Relaxed structures: P-6m2 ZrTe(11-20) on P63/mmc CuS(0001)

1 cell of ZrTe(11-20) on 2 of CuS(0001), with [0001] along [11-20]; the film is strained by −0.8% and −3.1% in the plane and +2.1% along its normal. The learned potential PET-MAD placed the film on the substrate, for up to three pairs of terminations. DFT then relaxed up to 6 Å on each side of the interface, with the rest of the substrate held and the rest of the film rigid, and the same atoms of each slab alone.

The interface (12 Cu, 12 S, 7 Te and 7 Zr atoms), relaxed in r2SCAN+rVV10:
38
Lattice="3.755 0 0 0 6.5038 0 0 0 43.2" pbc="T T F"
S 1.871 1.079 7.427
Cu 3.749 2.163 7.412
S 3.749 4.331 7.427
Cu 1.872 5.415 7.412
Cu 1.881 1.081 9.702
Cu 0.003 4.333 9.702
S 1.879 3.248 10.443
S 0.002 6.5 10.443
S 0 0 12.54
S 1.877 3.252 12.54
Cu 0 2.168 13.235
Cu 1.877 5.42 13.235
Cu 1.877 1.084 15.558
S 0 2.168 15.558
Cu 0 4.336 15.558
S 1.877 5.42 15.558
Cu 1.735 5.473 17.836
Cu 3.753 2.254 18.166
S 3.628 0.033 18.546
S 1.875 3.375 18.661
S 3.517 6.034 20.622
Cu 2.576 4.008 20.701
Cu 1.643 0.386 21.515
S 1.691 2.552 22.103
Zr 3.505 3.341 23.665
Te 1.624 5.617 23.774
Te 1.637 2.275 25.711
Zr 3.508 0.04 25.79
Zr 3.51 3.312 27.698
Te 1.631 5.494 27.708
Zr 3.51 0.056 29.639
Te 1.633 2.244 29.639
Zr 3.511 3.353 31.549
Te 1.632 5.534 31.594
Te 1.632 2.265 33.482
Zr 3.509 0.021 33.591
Zr 3.506 3.802 34.98
Te 1.632 5.82 35.843

The strained slab of P-6m2 ZrTe(11-20) alone (7 Te and 7 Zr atoms), relaxed in r2SCAN+rVV10:
14
Lattice="3.755 0 0 0 6.5038 0 0 0 25.6" pbc="T T F"
Te 1.627 5.777 6.617
Zr 3.504 3.781 7.484
Te 1.627 2.188 8.921
Zr 3.504 6.478 8.893
Zr 3.505 3.281 10.842
Te 1.627 5.484 10.87
Zr 3.504 0.021 12.801
Te 1.627 2.21 12.801
Zr 3.505 3.318 14.71
Te 1.627 5.499 14.755
Te 1.627 2.23 16.643
Zr 3.503 6.49 16.753
Zr 3.501 3.767 18.141
Te 1.627 5.786 19.004

The interface (12 Cu, 12 S, 7 Te and 7 Zr atoms), relaxed in r2SCAN+rVV10:
38
Lattice="3.755 0 0 0 6.5038 0 0 0 40.96" pbc="T T F"
Cu 3.73 2.156 6.604
Cu 1.852 5.407 6.604
S 1.853 3.238 6.802
S 3.731 6.49 6.802
S 3.732 0.001 8.989
S 1.854 3.253 8.989
Cu 1.853 1.084 9.676
Cu 3.731 4.336 9.676
S 1.877 1.084 11.984
Cu 0 2.168 11.984
S 0 4.336 11.984
Cu 1.877 5.42 11.984
Cu 1.877 1.084 14.307
Cu 0 4.336 14.307
S 0 0 15.002
S 1.877 3.252 15.002
S 1.876 3.272 17.105
S 0.003 6.475 17.123
Cu 3.752 2.147 17.689
Cu 1.882 5.434 17.92
Cu 1.921 1.048 19.501
S 0.042 2.173 19.948
S 1.909 5.512 20.387
Cu 0.033 4.136 21.176
Zr 0.037 0.309 21.91
Te 1.915 2.557 22.535
Te 1.915 5.841 24.117
Zr 0.037 3.61 24.349
Zr 0.038 0.3 26.182
Te 1.915 2.5 26.255
Zr 0.038 3.58 28.162
Te 1.916 5.769 28.161
Zr 0.038 0.374 30.071
Te 1.915 2.554 30.116
Te 1.915 5.789 32.004
Zr 0.036 3.546 32.113
Zr 0.034 0.823 33.502
Te 1.915 2.841 34.365
